Relaxed structures from a DFT study of interstitial B at the coincidence interface of NiAl(110) with Ta-terminated WC-type TaN(0001)

They can include metastable forms and reference structures, such as a clean host or a free molecule. Learned potentials proposed many of the starting structures, and made any amorphous part.

A periodic cell (Al78BN60Ni78Ta80), relaxed in r2SCAN with the first 66 atoms held:
297
Lattice="-8.5906 8.0993 0 -5.7271 -12.149 0 -0.0582 0.4346 23.472" pbc="T T T"
Ni -6.718 -8.091 0.208
Ni -8.602 -3.862 0.227
Ni -9.191 -7.837 0.317
Ni -6.102 -4.305 0.259
Ni -3.56 -4.176 0.258
Ni -12.082 -3.805 0.308
Ni -11.728 -0.152 0.332
Ni -0.564 -0.095 0.284
Ni -8.913 0.208 0.302
Ni -9.167 4.173 0.252
Ni -5.968 4.305 0.345
Al -4.942 -9.923 0.364
Al -4.818 -6.424 0.356
Al -10.448 -5.653 0.384
Al -2.179 -2.166 0.442
Al -10.343 -2.115 0.378
Al -7.555 -1.764 0.414
Al -1.997 1.885 0.4
Al -10.459 2.085 0.374
Al -7.443 2.376 0.408
Al -7.668 6.096 0.378
Al -4.993 -2.033 0.492
Ni -3.462 -0.178 0.512
Ni -6.156 0.343 0.475
Al -4.598 2.141 0.517
Al -7.687 -6.005 0.758
N -4.347 -6.405 20.047
N -5.057 -9.253 20.054
N -7.192 -7.238 20.104
N -9.377 -5.212 20.108
N -6.496 -4.389 20.088
N -3.619 -3.574 20.053
N -11.529 -3.186 20.069
N -8.662 -2.391 20.101
N -5.774 -1.571 20.094
N -2.891 -0.736 20.09
N -10.801 -0.348 20.075
N -7.946 0.446 20.101
N -5.075 1.257 20.11
N -2.199 2.089 20.079
N -10.095 2.502 20.054
N -7.24 3.281 20.074
N -4.354 4.089 20.077
N -9.35 5.323 20.077
N -6.504 6.116 20.08
N -8.64 8.171 20.066
Ta -6.258 -10.439 21.516
Ta -8.389 -8.433 21.543
Ta -5.473 -7.631 21.539
Ta -10.57 -6.49 21.504
Ta -4.807 -4.744 21.475
Ta -12.706 -4.4 21.525
Ta -6.971 -2.798 21.55
Ta -4.045 -1.955 21.532
Ta -12.017 -1.556 21.528
Ta -1.183 -1.141 21.531
Ta -9.159 -0.771 21.541
Ta -11.3 1.288 21.519
Ta -8.502 2.066 21.524
Ta -5.632 2.887 21.543
Ta -10.563 4.123 21.522
Ta -7.689 4.861 21.549
Ta -7.681 -5.612 21.599
Ta -9.924 -3.611 21.555
Ta -6.274 0.002 21.598
Ta -3.388 0.92 21.597
Ni -3.396 -6.094 2.347
Ni -11.94 -1.961 2.334
Ni -6.32 -10.104 2.397
Al -4.84 -8.107 2.386
Ni -11.898 -5.928 2.375
Al -13.419 -3.98 2.352
Al -4.828 -4.041 2.412
Al -1.983 -4.031 2.374
Al -10.462 -3.913 2.405
Ni -8.978 -1.915 2.432
Al -1.97 -0.006 2.423
Al -10.447 0.066 2.37
Al -7.619 0.142 2.449
Ni -9.03 2.136 2.371
Al -7.616 4.189 2.376
Ni -9.131 6.124 2.376
Al -7.722 -8.062 2.466
Ni -6.185 -6.062 2.538
Al -7.608 -3.957 2.471
Ni -3.477 -2.002 2.512
Ni -6.244 -1.923 2.543
Al -4.823 0.075 2.514
Ni -3.354 2.054 2.519
Ni -6.163 2.152 2.488
Al -4.773 4.163 2.453
Ni -9.151 -5.978 2.576
Al -4.818 -10.038 4.371
Ni -6.262 -8.006 4.445
Ni -11.963 -3.928 4.38
Ni -3.398 -3.944 4.427
Al -1.937 -1.957 4.437
Al -10.506 -1.935 4.41
Ni -11.938 0.069 4.37
Ni -0.515 0.064 4.4
Al -10.523 2.113 4.388
Ni -9.081 4.138 4.372
Al -7.65 6.163 4.401
Al -7.676 -10.048 4.468
Ni -9.13 -8.004 4.513
Al -10.566 -5.97 4.521
Al -7.685 -5.989 4.521
Al -4.781 -6.003 4.46
Ni -9.091 -3.967 4.489
Ni -6.249 -3.998 4.491
Al -7.668 -1.941 4.531
Al -4.848 -1.939 4.54
Ni -9.075 0.095 4.451
Ni -6.253 0.102 4.538
Ni -3.391 0.058 4.5
Al -7.662 2.128 4.464
Al -4.801 2.109 4.521
Ni -6.217 4.124 4.451
Ni -6.243 -9.992 6.409
Al -4.802 -7.977 6.401
Ni -3.375 -5.929 6.427
Al -13.414 -3.946 6.395
Ni -11.993 -1.923 6.379
Al -10.55 0.104 6.414
Al -1.927 0.107 6.437
Al -7.646 4.133 6.445
Al -10.508 4.155 6.401
Ni -9.069 6.165 6.439
Al -7.687 -7.975 6.498
Ni -12.001 -5.962 6.517
Ni -6.251 -5.964 6.519
Al -10.564 -3.958 6.479
Al -4.853 -3.921 6.464
Ni -9.125 -1.935 6.52
Ni -3.354 -1.921 6.481
Al -7.699 0.094 6.542
Al -4.808 0.1 6.549
Ni -9.118 2.123 6.462
Ni -6.239 2.099 6.531
Ni -3.369 2.136 6.503
Ni -9.134 -5.968 6.581
Al -7.701 -3.937 6.56
Ni -6.285 -1.899 6.607
Al -4.83 4.151 6.551
Ni -3.397 -3.912 8.337
Al -4.852 -9.986 8.396
Ni -6.196 -7.909 8.445
Ni -12.098 -3.986 8.436
Al -10.669 -1.954 8.425
Ni -11.992 0.133 8.386
Ni -0.517 0.154 8.405
Ni -9.071 4.119 8.392
Al -7.643 -9.934 8.498
Al -4.797 -5.897 8.49
Al -1.88 -1.88 8.469
Al -4.732 -1.844 8.545
Ni -9.23 0.075 8.502
Ni -3.258 0.166 8.483
Al -10.586 2.115 8.461
Al -7.731 2.07 8.516
Al -7.713 6.122 8.536
Ni -9.073 -7.94 8.58
Al -10.613 -6.01 8.583
Al -7.671 -5.876 8.584
Ni -9.211 -3.932 8.599
Ni -6.224 -3.866 8.569
Ni -6.271 0.108 8.607
Al -4.759 2.139 8.561
Ni -6.293 4.072 8.603
Al -7.738 -1.901 8.682
Al -2.006 -3.935 10.186
Al -4.683 -7.932 10.411
Ni -12.167 -2.139 10.411
Ni -6.198 -9.755 10.468
Al -7.494 -7.713 10.542
Al -13.65 -4.026 10.475
Al -4.715 -3.698 10.529
Ni -9.586 -2.108 10.529
Al -10.696 -0.037 10.521
Al -4.621 0.138 10.536
Al -1.889 0.278 10.531
Ni -6.044 -5.772 10.601
Ni -3.495 -5.813 10.614
Al -10.886 -4.181 10.552
Al -7.708 -3.914 10.602
Ni -3.086 -1.791 10.631
Al -7.867 0.297 10.55
Ni -6.115 1.981 10.575
Ni -3.218 2.296 10.648
Al -7.783 3.772 10.574
Al -4.78 4.178 10.582
Ni -9.163 -5.868 10.71
Ni -6.019 -1.727 10.651
Ni -9.082 5.886 10.678
Ni -6.518 5.982 10.711
Ni -9.63 2.075 10.754
B -7.855 -1.78 11.345
Ta -6.254 -10.529 12.82
Ta -11.943 -1.514 12.814
Ta -10.527 4.102 12.824
Ta -8.484 -8.462 12.908
Ta -5.621 -7.646 12.881
Ta -10.542 -6.395 12.901
Ta -7.655 -5.659 12.889
Ta -4.801 -4.888 12.931
Ta -12.62 -4.382 12.901
Ta -9.723 -3.553 12.881
Ta -4.137 -2 12.879
Ta -1.23 -1.176 12.873
Ta -9.12 -0.721 12.924
Ta -6.275 0.022 12.868
Ta -3.406 0.853 12.905
Ta -11.242 1.287 12.889
Ta -8.32 2.084 12.881
Ta -5.547 2.889 12.892
Ta -7.654 4.975 12.946
Ta -6.872 -2.833 13.003
N -5.058 -9.275 14.31
N -9.329 -5.205 14.348
N -3.623 -3.604 14.33
N -11.455 -3.168 14.328
N -2.913 -0.771 14.34
N -5.064 1.257 14.34
N -2.205 2.065 14.334
N -10.037 2.479 14.321
N -9.341 5.328 14.337
N -8.624 8.148 14.329
N -7.225 -7.254 14.362
N -4.336 -6.449 14.363
N -6.478 -4.45 14.396
N -8.602 -2.368 14.377
N -5.761 -1.569 14.383
N -10.783 -0.344 14.352
N -7.902 0.453 14.363
N -7.193 3.309 14.37
N -4.354 4.119 14.366
N -6.467 6.143 14.368
Ta -6.248 -10.479 15.746
Ta -11.973 -1.566 15.747
Ta -10.539 4.104 15.745
Ta -8.403 -8.458 15.777
Ta -5.536 -7.655 15.762
Ta -10.541 -6.419 15.783
Ta -7.683 -5.626 15.789
Ta -4.812 -4.817 15.78
Ta -12.685 -4.39 15.765
Ta -9.82 -3.585 15.774
Ta -6.959 -2.788 15.813
Ta -4.095 -1.974 15.773
Ta -1.237 -1.158 15.76
Ta -9.108 -0.753 15.786
Ta -6.246 0.054 15.782
Ta -3.387 0.858 15.774
Ta -11.256 1.268 15.764
Ta -8.392 2.084 15.773
Ta -5.535 2.889 15.779
Ta -7.678 4.92 15.783
N -5.057 -9.264 17.196
N -7.209 -7.239 17.222
N -4.342 -6.433 17.206
N -9.35 -5.211 17.227
N -6.494 -4.411 17.232
N -3.619 -3.588 17.205
N -11.498 -3.182 17.208
N -8.639 -2.377 17.23
N -5.769 -1.563 17.231
N -2.908 -0.753 17.216
N -10.785 -0.352 17.209
N -7.918 0.457 17.225
N -5.058 1.264 17.226
N -2.195 2.075 17.212
N -10.068 2.488 17.201
N -7.206 3.291 17.221
N -4.346 4.097 17.222
N -9.355 5.322 17.206
N -6.489 6.132 17.218
N -8.636 8.157 17.2
Ta -6.254 -10.468 18.642
Ta -5.54 -7.634 18.648
Ta -4.823 -4.799 18.642
Ta -12.699 -4.399 18.648
Ta -11.984 -1.562 18.644
Ta -11.268 1.274 18.643
Ta -10.548 4.114 18.638
Ta -8.404 -8.45 18.663
Ta -10.552 -6.429 18.659
Ta -7.689 -5.617 18.686
Ta -9.838 -3.594 18.667
Ta -6.975 -2.78 18.677
Ta -4.103 -1.959 18.66
Ta -1.24 -1.151 18.652
Ta -9.122 -0.759 18.666
Ta -6.255 0.051 18.68
Ta -3.391 0.867 18.673
Ta -8.408 2.075 18.656
Ta -5.543 2.879 18.668
Ta -7.69 4.915 18.658

A periodic cell (Al78BN60Ni78Ta80), relaxed in r2SCAN with the first 66 atoms held:
297
Lattice="-8.5906 8.0993 0 -5.7271 -12.149 0 -0.0582 0.4346 23.472" pbc="T T T"
Ni -6.718 -8.091 0.208
Ni -8.602 -3.862 0.227
Ni -9.191 -7.837 0.317
Ni -6.102 -4.305 0.259
Ni -3.56 -4.176 0.258
Ni -12.082 -3.805 0.308
Ni -11.728 -0.152 0.332
Ni -0.564 -0.095 0.284
Ni -8.913 0.208 0.302
Ni -9.167 4.173 0.252
Ni -5.968 4.305 0.345
Al -4.942 -9.923 0.364
Al -4.818 -6.424 0.356
Al -10.448 -5.653 0.384
Al -2.179 -2.166 0.442
Al -10.343 -2.115 0.378
Al -7.555 -1.764 0.414
Al -1.997 1.885 0.4
Al -10.459 2.085 0.374
Al -7.443 2.376 0.408
Al -7.668 6.096 0.378
Al -4.993 -2.033 0.492
Ni -3.462 -0.178 0.512
Ni -6.156 0.343 0.475
Al -4.598 2.141 0.517
Al -7.687 -6.005 0.758
N -4.347 -6.405 20.047
N -5.057 -9.253 20.054
N -7.192 -7.238 20.104
N -9.377 -5.212 20.108
N -6.496 -4.389 20.088
N -3.619 -3.574 20.053
N -11.529 -3.186 20.069
N -8.662 -2.391 20.101
N -5.774 -1.571 20.094
N -2.891 -0.736 20.09
N -10.801 -0.348 20.075
N -7.946 0.446 20.101
N -5.075 1.257 20.11
N -2.199 2.089 20.079
N -10.095 2.502 20.054
N -7.24 3.281 20.074
N -4.354 4.089 20.077
N -9.35 5.323 20.077
N -6.504 6.116 20.08
N -8.64 8.171 20.066
Ta -6.258 -10.439 21.516
Ta -8.389 -8.433 21.543
Ta -5.473 -7.631 21.539
Ta -10.57 -6.49 21.504
Ta -4.807 -4.744 21.475
Ta -12.706 -4.4 21.525
Ta -6.971 -2.798 21.55
Ta -4.045 -1.955 21.532
Ta -12.017 -1.556 21.528
Ta -1.183 -1.141 21.531
Ta -9.159 -0.771 21.541
Ta -11.3 1.288 21.519
Ta -8.502 2.066 21.524
Ta -5.632 2.887 21.543
Ta -10.563 4.123 21.522
Ta -7.689 4.861 21.549
Ta -7.681 -5.612 21.599
Ta -9.924 -3.611 21.555
Ta -6.274 0.002 21.598
Ta -3.388 0.92 21.597
Ni -3.376 -6.11 2.346
Ni -11.927 -1.98 2.338
Ni -6.298 -10.125 2.409
Al -4.814 -8.126 2.391
Ni -11.887 -5.952 2.375
Al -4.811 -4.064 2.409
Al -13.405 -4.002 2.359
Al -1.969 -4.049 2.372
Al -10.45 -3.934 2.4
Ni -8.968 -1.942 2.428
Al -10.434 0.042 2.369
Al -1.954 -0.022 2.431
Al -7.61 0.117 2.445
Ni -9.02 2.112 2.371
Al -7.61 4.171 2.373
Ni -9.124 6.104 2.379
Al -7.704 -8.086 2.465
Ni -6.166 -6.086 2.532
Al -7.595 -3.984 2.47
Ni -6.233 -1.951 2.535
Ni -3.461 -2.019 2.507
Al -4.813 0.054 2.513
Ni -3.341 2.032 2.523
Ni -6.163 2.132 2.487
Al -4.762 4.135 2.452
Ni -9.143 -6.006 2.574
Ni -6.219 -8.063 4.443
Ni -11.936 -3.984 4.388
Ni -3.367 -4 4.421
Al -13.364 -1.989 4.39
Al -10.488 -1.987 4.413
Al -1.924 -1.996 4.446
Ni -11.903 0.02 4.379
Ni -0.483 0.023 4.425
Al -10.498 2.068 4.394
Ni -9.068 4.104 4.369
Ni -6.213 4.08 4.443
Al -7.635 6.121 4.405
Al -7.644 -10.096 4.481
Ni -9.108 -8.057 4.505
Al -4.749 -6.057 4.457
Al -10.546 -6.026 4.512
Al -7.654 -6.048 4.506
Ni -9.071 -4.024 4.478
Ni -6.222 -4.044 4.481
Al -7.65 -1.993 4.515
Al -4.821 -1.991 4.525
Ni -9.057 0.044 4.452
Ni -3.376 0.023 4.504
Ni -6.241 0.051 4.528
Al -7.65 2.082 4.465
Al -4.799 2.062 4.511
Ni -6.16 -10.076 6.429
Al -4.743 -8.067 6.41
Ni -3.339 -6.017 6.444
Al -13.356 -4.017 6.431
Ni -11.925 -2.009 6.434
Al -10.502 0.032 6.43
Al -1.916 0.038 6.442
Al -10.496 4.092 6.417
Al -7.631 4.07 6.446
Al -7.645 -8.07 6.48
Ni -9.09 -6.069 6.543
Ni -6.208 -6.062 6.503
Ni -11.965 -6.04 6.502
Al -10.513 -4.04 6.48
Al -7.663 -4.03 6.534
Al -4.815 -4.007 6.453
Ni -9.097 -2.011 6.498
Ni -3.35 -1.993 6.486
Al -7.674 0.022 6.536
Al -4.799 0.023 6.543
Ni -6.234 2.023 6.541
Ni -9.088 2.062 6.465
Ni -3.386 2.063 6.479
Al -4.818 4.067 6.536
Ni -9.05 6.115 6.45
Ni -6.247 -1.988 6.558
Al -7.666 -10.068 8.394
Ni -6.129 -8.081 8.427
Ni -3.411 -3.985 8.374
Ni -11.92 0.041 8.4
Ni -0.494 0.066 8.399
Ni -9.045 4.048 8.398
Ni -9.047 -8.062 8.546
Al -10.555 -6.146 8.533
Al -7.607 -6.019 8.545
Al -4.764 -6.017 8.487
Ni -11.961 -4.087 8.481
Ni -6.181 -3.988 8.542
Al -10.515 -2.053 8.496
Al -13.303 -2.021 8.52
Al -1.868 -1.974 8.471
Ni -9.166 -0.01 8.532
Ni -3.281 0.037 8.506
Al -10.552 2.035 8.472
Al -7.707 1.991 8.541
Al -7.673 6.046 8.517
Ni -9.138 -4.076 8.575
Al -7.681 -2.008 8.57
Al -4.76 -1.936 8.555
Ni -6.246 0.034 8.603
Al -4.753 2.038 8.561
Ni -6.279 3.982 8.609
Al -10.573 4.055 10.195
Ni -6.378 -9.933 10.331
Al -4.639 -8.088 10.405
Al -13.565 -4.114 10.393
Al -7.421 -7.868 10.513
Al -1.892 0.161 10.53
Ni -6.042 -5.885 10.585
Ni -3.534 -5.888 10.644
Al -10.672 -4.53 10.571
Al -7.648 -4.035 10.568
Al -4.768 -3.68 10.555
Ni -11.603 -2.464 10.62
Ni -9.067 -2.099 10.645
Ni -6.379 -1.782 10.647
Al -10.607 -0.181 10.551
Al -4.659 -0.105 10.565
Al -7.819 0.205 10.585
Ni -6.013 1.885 10.622
Ni -3.237 2.188 10.611
Al -7.751 3.679 10.599
Al -4.745 4.126 10.57
Ni -8.928 -6.089 10.662
Ni -2.967 -1.932 10.672
Ni -9.061 5.842 10.678
Ni -6.557 5.872 10.708
Ni -9.632 1.986 10.776
B -13.348 -2.089 11.358
Ta -10.544 4.111 12.826
Ta -6.337 -10.523 12.883
Ta -8.507 -8.45 12.893
Ta -5.594 -7.656 12.88
Ta -10.551 -6.398 12.885
Ta -7.669 -5.669 12.886
Ta -4.839 -4.883 12.928
Ta -12.644 -4.343 12.867
Ta -9.774 -3.531 12.881
Ta -6.976 -2.784 12.904
Ta -4.193 -1.998 12.862
Ta -11.947 -1.485 12.947
Ta -1.256 -1.189 12.885
Ta -9.098 -0.719 12.905
Ta -6.276 0.067 12.902
Ta -3.45 0.861 12.878
Ta -11.234 1.279 12.894
Ta -8.326 2.09 12.892
Ta -5.575 2.922 12.902
Ta -7.668 4.983 12.942
N -9.344 -5.195 14.339
N -3.649 -3.593 14.318
N -11.476 -3.151 14.348
N -2.942 -0.765 14.324
N -10.051 2.486 14.328
N -9.358 5.334 14.34
N -6.479 6.163 14.344
N -8.641 8.162 14.332
N -5.074 -9.272 14.352
N -7.233 -7.246 14.355
N -4.349 -6.443 14.36
N -6.499 -4.412 14.356
N -8.633 -2.352 14.36
N -5.796 -1.567 14.357
N -10.764 -0.316 14.388
N -7.908 0.469 14.376
N -5.075 1.28 14.355
N -2.241 2.079 14.35
N -7.208 3.324 14.378
N -4.366 4.132 14.365
Ta -10.555 4.112 15.743
Ta -6.267 -10.471 15.768
Ta -8.415 -8.446 15.776
Ta -5.548 -7.645 15.768
Ta -10.552 -6.406 15.775
Ta -7.693 -5.611 15.778
Ta -4.828 -4.806 15.771
Ta -12.698 -4.382 15.76
Ta -9.832 -3.578 15.773
Ta -6.973 -2.779 15.783
Ta -4.114 -1.969 15.761
Ta -11.981 -1.554 15.785
Ta -1.255 -1.152 15.761
Ta -9.114 -0.743 15.786
Ta -6.257 0.061 15.785
Ta -3.403 0.866 15.772
Ta -11.265 1.281 15.773
Ta -8.402 2.095 15.778
Ta -5.546 2.902 15.784
Ta -7.691 4.932 15.782
N -5.07 -9.255 17.21
N -7.218 -7.231 17.221
N -4.352 -6.424 17.206
N -9.357 -5.204 17.222
N -6.504 -4.4 17.221
N -3.63 -3.581 17.2
N -11.506 -3.182 17.215
N -8.643 -2.372 17.226
N -5.78 -1.562 17.223
N -2.92 -0.748 17.212
N -10.787 -0.343 17.22
N -7.925 0.463 17.227
N -5.066 1.271 17.228
N -2.208 2.081 17.214
N -10.076 2.496 17.204
N -7.214 3.299 17.223
N -4.353 4.106 17.22
N -9.365 5.328 17.205
N -6.497 6.14 17.214
N -8.644 8.16 17.204
Ta -6.26 -10.466 18.647
Ta -4.829 -4.795 18.639
Ta -12.704 -4.397 18.649
Ta -11.272 1.279 18.646
Ta -10.554 4.118 18.638
Ta -8.409 -8.446 18.663
Ta -5.545 -7.629 18.651
Ta -10.556 -6.426 18.657
Ta -7.693 -5.612 18.681
Ta -9.841 -3.591 18.666
Ta -6.979 -2.777 18.67
Ta -4.109 -1.957 18.656
Ta -11.987 -1.559 18.653
Ta -1.246 -1.149 18.652
Ta -9.124 -0.757 18.667
Ta -6.259 0.053 18.68
Ta -3.397 0.87 18.673
Ta -8.411 2.079 18.658
Ta -5.547 2.883 18.669
Ta -7.694 4.918 18.657

A slab (Al78BN60Ni78Ta80), relaxed in r2SCAN with the first 66 atoms held:
297
Lattice="-8.5906 8.0993 0 -5.7271 -12.149 0 0 0 34.22" pbc="T T F"
N -5.776 -12.077 13.678
N -7.926 -10.06 13.691
N -5.057 -9.253 13.666
N -7.192 -7.238 13.715
N -4.347 -6.405 13.658
N -9.377 -5.212 13.719
N -6.496 -4.389 13.7
N -3.619 -3.574 13.664
N -11.529 -3.186 13.681
N -8.662 -2.391 13.712
N -5.774 -1.571 13.706
N -2.891 -0.736 13.701
N -10.801 -0.348 13.687
N -7.946 0.446 13.712
N -5.075 1.257 13.721
N -10.095 2.502 13.665
N -7.24 3.281 13.685
N -4.354 4.089 13.689
N -9.35 5.323 13.689
N -6.504 6.116 13.692
Ta -6.258 -10.439 15.127
Ta -10.57 -6.49 15.116
Ta -4.807 -4.744 15.087
Ta -12.706 -4.4 15.136
Ta -1.972 -3.976 15.134
Ta -4.045 -1.955 15.143
Ta -12.017 -1.556 15.139
Ta -1.183 -1.141 15.142
Ta -11.3 1.288 15.13
Ta -8.502 2.066 15.136
Ta -8.389 -8.433 15.154
Ta -5.473 -7.631 15.151
Ta -7.681 -5.612 15.211
Ta -9.924 -3.611 15.167
Ta -6.971 -2.798 15.161
Ta -9.159 -0.771 15.153
Ta -6.274 0.002 15.209
Ta -3.388 0.92 15.209
Ta -5.632 2.887 15.154
Ta -7.689 4.861 15.161
Ni -6.776 -7.657 17.292
Ni -6.16 -3.87 17.343
Ni -3.618 -3.742 17.341
Ni -8.66 -3.427 17.311
Ni -9.226 4.608 17.335
Al -5 -9.488 17.447
Ni -9.249 -7.402 17.401
Al -4.876 -5.99 17.439
Ni -12.14 -3.371 17.392
Ni -11.786 0.283 17.415
Ni -0.622 0.339 17.368
Ni -8.971 0.642 17.386
Ni -6.026 4.74 17.429
Al -7.783 -9.829 17.483
Al -10.506 -5.218 17.467
Al -10.401 -1.681 17.462
Al -2.237 -1.731 17.526
Al -7.613 -1.33 17.498
Al -10.517 2.52 17.458
Al -7.501 2.811 17.491
Al -7.726 6.531 17.461
Al -5.051 -1.598 17.575
Ni -3.52 0.257 17.595
Ni -6.215 0.777 17.558
Al -4.656 2.576 17.6
Al -7.745 -5.571 17.841
B -10.327 -1.958 5.192
Ta -6.265 -10.474 6.505
Ta -8.406 -8.451 6.508
Ta -5.547 -7.634 6.501
Ta -10.554 -6.441 6.511
Ta -7.689 -5.621 6.507
Ta -4.817 -4.795 6.51
Ta -12.736 -4.44 6.499
Ta -1.967 -3.989 6.506
Ta -9.824 -3.641 6.489
Ta -6.921 -2.79 6.505
Ta -4.105 -1.969 6.51
Ta -12.036 -1.553 6.486
Ta -1.251 -1.166 6.507
Ta -9.086 -0.718 6.49
Ta -6.254 0.062 6.514
Ta -3.395 0.862 6.504
Ta -11.279 1.318 6.495
Ta -8.404 2.089 6.509
Ta -5.547 2.885 6.506
Ta -7.699 4.914 6.506
N -11.513 -3.191 7.947
N -10.794 -0.344 7.946
N -5.097 -9.252 7.97
N -7.214 -7.232 7.975
N -4.35 -6.416 7.966
N -9.352 -5.24 7.977
N -6.492 -4.398 7.973
N -3.631 -3.583 7.978
N -8.639 -2.377 7.952
N -5.774 -1.566 7.977
N -2.919 -0.752 7.977
N -0.06 0.049 7.969
N -7.905 0.479 7.977
N -5.065 1.269 7.98
N -2.205 2.079 7.975
N -10.079 2.492 7.969
N -7.214 3.293 7.976
N -4.352 4.1 7.978
N -9.362 5.32 7.975
N -6.504 6.122 7.971
Ta -6.263 -10.472 9.379
Ta -8.411 -8.448 9.385
Ta -5.547 -7.634 9.378
Ta -10.558 -6.426 9.385
Ta -7.693 -5.612 9.389
Ta -4.83 -4.798 9.38
Ta -12.702 -4.396 9.374
Ta -1.966 -3.989 9.379
Ta -9.841 -3.588 9.375
Ta -6.981 -2.776 9.384
Ta -4.113 -1.963 9.386
Ta -11.987 -1.564 9.367
Ta -1.251 -1.155 9.382
Ta -9.125 -0.756 9.375
Ta -6.26 0.056 9.392
Ta -3.399 0.869 9.387
Ta -11.272 1.27 9.37
Ta -8.409 2.081 9.383
Ta -5.546 2.89 9.386
Ta -7.694 4.915 9.382
N -5.78 -12.09 10.821
N -7.932 -10.067 10.829
N -5.066 -9.255 10.817
N -7.216 -7.228 10.831
N -4.35 -6.421 10.816
N -9.36 -5.21 10.833
N -6.506 -4.398 10.831
N -3.634 -3.58 10.822
N -11.508 -3.184 10.818
N -8.65 -2.376 10.826
N -5.784 -1.563 10.836
N -2.918 -0.747 10.833
N -10.793 -0.352 10.815
N -7.931 0.456 10.831
N -5.067 1.267 10.839
N -10.079 2.486 10.819
N -7.217 3.29 10.829
N -4.354 4.1 10.831
N -9.361 5.325 10.825
N -6.5 6.128 10.825
Ta -6.259 -10.466 12.26
Ta -8.408 -8.446 12.274
Ta -5.544 -7.629 12.261
Ta -10.557 -6.429 12.268
Ta -7.694 -5.612 12.293
Ta -4.83 -4.795 12.251
Ta -12.703 -4.4 12.26
Ta -1.963 -3.984 12.255
Ta -9.843 -3.593 12.273
Ta -6.982 -2.778 12.278
Ta -4.11 -1.956 12.272
Ta -11.988 -1.561 12.256
Ta -1.245 -1.15 12.268
Ta -9.127 -0.76 12.27
Ta -6.261 0.051 12.29
Ta -3.397 0.87 12.287
Ta -11.273 1.276 12.254
Ta -8.413 2.074 12.267
Ta -5.548 2.88 12.278
Ta -7.694 4.914 12.268
Ni -3.433 -5.675 19.428
Al -13.468 -3.562 19.447
Ni -11.995 -1.541 19.423
Ni -6.353 -9.68 19.49
Al -4.87 -7.686 19.482
Al -10.544 -7.572 19.539
Ni -11.953 -5.517 19.453
Al -4.856 -3.617 19.499
Al -2.026 -3.609 19.46
Al -10.519 -3.494 19.488
Ni -9.029 -1.505 19.508
Al -2.007 0.422 19.516
Al -10.5 0.477 19.459
Al -7.669 0.557 19.531
Ni -9.088 2.548 19.455
Al -7.677 4.608 19.462
Ni -9.184 6.546 19.459
Al -7.748 -7.638 19.556
Ni -6.206 -5.634 19.612
Al -7.643 -3.539 19.557
Ni -3.509 -1.574 19.587
Ni -6.283 -1.505 19.619
Al -4.86 0.501 19.599
Ni -3.384 2.48 19.603
Ni -6.216 2.575 19.572
Ni -9.199 -5.56 19.652
Al -4.84 -9.64 21.498
Ni -6.26 -7.603 21.54
Ni -12.019 -3.546 21.476
Ni -3.409 -3.539 21.519
Al -10.56 -1.546 21.503
Al -1.972 -1.547 21.539
Ni -11.973 0.462 21.479
Ni -9.134 0.485 21.534
Ni -0.544 0.478 21.517
Al -10.566 2.51 21.491
Al -7.719 2.524 21.541
Ni -9.142 4.538 21.467
Ni -6.281 4.519 21.53
Al -7.709 6.563 21.497
Al -7.69 -9.638 21.576
Ni -9.144 -7.593 21.587
Al -10.613 -5.578 21.582
Al -7.691 -5.59 21.583
Al -4.791 -5.603 21.56
Ni -9.136 -3.582 21.551
Ni -6.247 -3.583 21.577
Al -7.709 -1.543 21.588
Al -4.855 -1.535 21.608
Ni -6.286 0.507 21.602
Ni -3.402 0.476 21.591
Al -4.83 2.515 21.595
Al -4.815 -7.611 23.544
Al -13.424 -3.567 23.538
Al -10.589 -3.577 23.549
Al -1.962 -3.562 23.539
Al -10.575 0.477 23.543
Al -7.725 4.526 23.542
Ni -6.241 -9.631 23.569
Al -7.686 -7.612 23.576
Ni -12.03 -5.609 23.578
Ni -9.147 -5.6 23.598
Ni -6.246 -5.582 23.596
Ni -3.38 -5.581 23.57
Al -7.708 -3.573 23.578
Al -4.815 -3.562 23.579
Ni -9.161 -1.558 23.578
Ni -6.277 -1.552 23.611
Ni -11.999 -1.545 23.554
Ni -3.383 -1.525 23.597
Al -7.725 0.471 23.581
Al -4.838 0.486 23.597
Al -1.954 0.494 23.572
Ni -9.153 2.494 23.566
Ni -6.298 2.494 23.591
Ni -3.398 2.519 23.598
Al -4.861 4.526 23.58
Ni -9.124 6.567 23.566
Al -7.685 -9.635 25.598
Al -4.829 -9.641 25.59
Ni -9.136 -7.619 25.572
Ni -6.243 -7.61 25.566
Al -10.586 -5.606 25.598
Al -7.699 -5.596 25.604
Al -4.816 -5.587 25.598
Ni -12.01 -3.575 25.567
Ni -9.157 -3.584 25.567
Ni -6.263 -3.572 25.576
Ni -3.382 -3.558 25.573
Al -10.578 -1.556 25.593
Al -7.718 -1.556 25.605
Al -4.832 -1.541 25.612
Al -1.957 -1.539 25.602
Ni -11.989 0.476 25.568
Ni -9.157 0.47 25.578
Ni -6.287 0.473 25.583
Ni -3.388 0.482 25.58
Ni -0.525 0.485 25.574
Al -10.565 2.505 25.596
Al -7.722 2.495 25.601
Al -4.844 2.5 25.605
Ni -9.138 4.526 25.565
Ni -6.297 4.513 25.572
Al -7.709 6.548 25.598
Ni -6.257 -9.644 27.509
Ni -12.009 -5.606 27.516
Ni -9.145 -5.605 27.504
Ni -6.256 -5.594 27.505
Ni -3.397 -5.596 27.517
Ni -12 -1.551 27.511
Ni -9.148 -1.556 27.511
Ni -6.278 -1.552 27.512
Ni -3.392 -1.544 27.516
Ni -9.144 2.494 27.52
Ni -6.284 2.494 27.511
Ni -3.398 2.503 27.506
Ni -9.127 6.554 27.521
Al -7.694 -7.62 27.683
Al -4.832 -7.619 27.694
Al -13.424 -3.573 27.698
Al -10.574 -3.581 27.693
Al -7.709 -3.578 27.686
Al -4.831 -3.568 27.689
Al -1.968 -3.57 27.698
Al -10.573 0.472 27.7
Al -7.712 0.468 27.697
Al -4.838 0.477 27.689
Al -1.965 0.484 27.695
Al -7.711 4.52 27.697
Al -4.845 4.519 27.685
